Relaxed structures: P21/m PbTi3O7(001) on F-43m BP(111)A

3 cells of PbTi3O7(001) on 8 of BP(111)A, with [100] along [10-1]; the film is strained by −2.8% and −2.9% in the plane and +2.8% along its normal. The learned potential PET-MAD placed the film on the substrate, for up to three pairs of terminations. DFT then relaxed up to 6 Å on each side of the interface, with the rest of the substrate held and the rest of the film rigid, and the same atoms of each slab alone.

The interface (B72O84P72Pb12Ti36), relaxed in r2SCAN+rVV10:
276
Lattice="6.4021 0 0 0 11.0887 0 0 0 60.48" pbc="T T F"
P 0.039 0.028 7.52
P 3.163 0.027 7.517
P 1.603 2.727 7.511
P 3.24 5.572 7.52
P 6.364 5.571 7.517
P 4.804 8.272 7.511
B 1.602 0.927 8.341
B 4.803 6.472 8.341
B 4.802 0.482 8.381
B 0.394 3.922 8.378
B 2.812 3.923 8.376
B 1.601 6.027 8.381
B 3.595 9.466 8.378
B 6.013 9.467 8.376
P 1.602 0.925 10.263
P 4.803 0.929 10.259
P 0.001 3.696 10.256
P 3.204 3.696 10.255
P 1.602 6.473 10.259
P 4.803 6.469 10.263
P 0.003 9.241 10.255
P 3.201 9.241 10.256
B 0.008 1.846 10.903
B 3.196 1.846 10.903
B 1.601 4.621 10.937
B 4.803 4.628 10.901
B 3.209 7.39 10.903
B 6.397 7.391 10.903
B 1.602 10.172 10.901
B 4.802 10.166 10.937
P 0 1.848 12.874
P 3.201 1.848 12.874
P 1.601 4.62 12.874
P 4.802 4.62 12.874
P 0 7.393 12.874
P 3.201 7.393 12.874
P 1.601 10.165 12.874
P 4.802 10.165 12.874
B 0 0 13.527
B 3.201 0 13.527
B 1.601 2.772 13.527
B 4.802 2.772 13.527
B 0 5.544 13.527
B 3.201 5.544 13.527
B 1.601 8.316 13.527
B 4.802 8.316 13.527
P 0 0 15.488
P 3.201 0 15.488
P 1.601 2.772 15.488
P 4.802 2.772 15.488
P 0 5.544 15.488
P 3.201 5.544 15.488
P 1.601 8.316 15.488
P 4.802 8.316 15.488
B 1.601 0.924 16.141
B 4.802 0.924 16.141
B 0 3.696 16.141
B 3.201 3.696 16.141
B 1.601 6.468 16.141
B 4.802 6.468 16.141
B 0 9.241 16.141
B 3.201 9.241 16.141
P 1.601 0.924 18.101
P 4.802 0.924 18.101
P 0 3.696 18.101
P 3.201 3.696 18.101
P 1.601 6.468 18.101
P 4.802 6.468 18.101
P 0 9.241 18.101
P 3.201 9.241 18.101
B 0 1.848 18.755
B 3.201 1.848 18.755
B 1.601 4.62 18.755
B 4.802 4.62 18.755
B 0 7.393 18.755
B 3.201 7.393 18.755
B 1.601 10.165 18.755
B 4.802 10.165 18.755
P 0 1.848 20.715
P 3.201 1.848 20.715
P 1.601 4.62 20.715
P 4.802 4.62 20.715
P 0 7.393 20.715
P 3.201 7.393 20.715
P 1.601 10.165 20.715
P 4.802 10.165 20.715
B 0 0 21.368
B 3.201 0 21.368
B 1.601 2.772 21.368
B 4.802 2.772 21.368
B 0 5.544 21.368
B 3.201 5.544 21.368
B 1.601 8.316 21.368
B 4.802 8.316 21.368
P 0 0 23.328
P 3.201 0 23.328
P 1.601 2.772 23.328
P 4.802 2.772 23.328
P 0 5.544 23.328
P 3.201 5.544 23.328
P 1.601 8.316 23.328
P 4.802 8.316 23.328
B 1.601 0.924 23.982
B 4.802 0.924 23.982
B 0 3.696 23.982
B 3.201 3.696 23.982
B 1.601 6.468 23.982
B 4.802 6.468 23.982
B 0 9.241 23.982
B 3.201 9.241 23.982
P 1.602 0.936 25.924
P 3.199 3.698 25.948
P 6.393 3.695 25.943
P 1.599 6.47 25.946
P 4.8 6.462 25.95
P 3.23 9.236 25.948
P 6.376 9.235 25.95
P 4.802 0.914 25.975
B 1.602 10.155 26.452
B 0.005 1.846 26.595
B 3.197 1.848 26.603
B 1.585 4.619 26.581
B 4.799 4.621 26.601
B 0.003 7.386 26.599
B 3.196 7.391 26.597
B 4.804 10.178 26.721
P 1.607 10.116 28.343
P 3.235 1.831 28.617
P 6.385 1.833 28.602
P 1.582 4.647 28.575
P 4.786 4.578 28.555
P 3.246 7.352 28.615
P 6.356 7.356 28.622
B 1.61 2.78 28.841
B 1.601 8.264 28.79
P 4.805 10.142 28.829
B 3.187 5.497 29.23
B 3.057 11.068 29.249
B 4.808 2.771 29.255
B 4.799 8.268 29.315
B 0.16 11.069 29.258
B 6.365 5.496 29.387
P 1.623 0.032 30.654
O 6.336 5.478 30.792
P 3.207 5.449 31.176
O 1.656 1.342 31.506
O 1.656 9.79 31.484
Pb 5.07 3.553 31.683
Pb 5.045 7.341 31.703
Pb 4.774 0.002 32.91
Ti 1.841 5.541 33.301
Ti 1.693 1.833 33.399
O 1.297 7.425 33.429
Ti 1.698 9.252 33.365
O 1.292 3.658 33.47
O 0.998 11.086 33.604
O 3.398 9.422 33.724
O 3.393 1.654 33.752
O 3.349 5.546 34.016
O 5.239 3.617 35.103
O 0.755 5.546 35.05
O 5.241 7.466 35.098
O 5.194 11.07 35.09
O 0.884 1.84 35.177
O 0.909 9.233 35.158
Ti 0.552 3.722 35.478
Ti 0.551 7.369 35.479
Ti 0.591 11.08 35.56
Pb 4.092 1.908 36.128
Pb 4.173 5.54 36.101
Pb 4.074 9.169 36.116
O 2.402 3.716 36.334
O 2.399 7.343 36.335
O 2.38 11.081 36.334
O 0.138 0 37.507
O 0.154 3.703 37.512
O 0.153 7.403 37.508
Ti 2.072 3.679 38.13
Ti 2.072 7.375 38.13
Ti 2.072 11.071 38.13
O 3.956 3.665 38.444
O 3.956 7.361 38.444
O 3.956 11.057 38.444
O 2.017 1.838 38.593
O 2.017 5.534 38.593
O 2.017 9.23 38.593
Ti 5.547 0.031 39.15
Ti 5.547 3.727 39.15
Ti 5.547 7.424 39.15
O 5.804 1.867 39.663
O 5.804 5.564 39.663
O 5.804 9.26 39.663
O 1.183 3.688 40.059
O 1.183 7.385 40.059
O 1.183 11.081 40.059
Ti 1.438 1.828 40.569
Ti 1.438 5.524 40.569
Ti 1.438 9.22 40.569
O 4.971 0.022 41.127
O 4.971 3.719 41.127
O 4.971 7.415 41.127
O 3.031 1.884 41.273
O 3.031 5.58 41.273
O 3.031 9.277 41.273
Ti 4.91 1.879 41.59
Ti 4.91 5.576 41.59
Ti 4.91 9.272 41.59
O 0.449 1.853 42.222
O 0.449 5.549 42.222
O 0.449 9.245 42.222
O 4.601 1.851 43.394
O 4.601 5.547 43.394
O 4.601 9.243 43.394
Pb 2.922 0.003 43.671
Pb 2.922 3.699 43.671
Pb 2.922 7.396 43.671
Ti 0.041 1.839 44.19
Ti 0.041 5.536 44.19
Ti 0.041 9.232 44.19
O 6.207 0.006 44.522
O 6.207 3.702 44.522
O 6.207 7.398 44.522
O 1.789 1.87 44.754
O 1.789 5.566 44.754
O 1.789 9.262 44.754
O 3.717 3.679 45.879
O 3.717 7.376 45.879
O 3.717 11.072 45.879
O 5.699 1.854 46.108
O 5.699 5.55 46.108
O 5.699 9.246 46.108
Ti 5.467 0.023 46.44
Ti 5.467 3.719 46.44
Ti 5.467 7.415 46.44
Pb 2.583 1.862 46.962
Pb 2.583 5.558 46.962
Pb 2.583 9.254 46.962
O 0.903 0.004 47.239
O 0.903 3.7 47.239
O 0.903 7.396 47.239
O 5.107 0.015 48.39
O 5.107 3.711 48.39
O 5.107 7.407 48.39
Ti 0.615 0.007 49.075
Ti 0.615 3.703 49.075
Ti 0.615 7.4 49.075
O 2.508 0.009 49.166
O 2.508 3.705 49.166
O 2.508 7.401 49.166
O 0.597 1.858 49.636
O 0.597 5.554 49.636
O 0.597 9.25 49.636
Ti 4.059 0.01 49.95
Ti 4.059 3.707 49.95
Ti 4.059 7.403 49.95
O 4.21 1.858 50.438
O 4.21 5.554 50.438
O 4.21 9.251 50.438
O 6.051 0.009 51.022
O 6.051 3.705 51.022
O 6.051 7.402 51.022
Ti 6.308 1.857 51.665
Ti 6.308 5.554 51.665
Ti 6.308 9.25 51.665
O 3.206 0.008 51.776
O 3.206 3.705 51.776
O 3.206 7.401 51.776
Ti 3.308 1.858 52.174
Ti 3.308 5.555 52.174
Ti 3.308 9.251 52.174
O 1.424 1.854 52.563
O 1.424 5.551 52.563
O 1.424 9.247 52.563
O 4.926 1.856 52.96
O 4.926 5.552 52.96
O 4.926 9.249 52.96
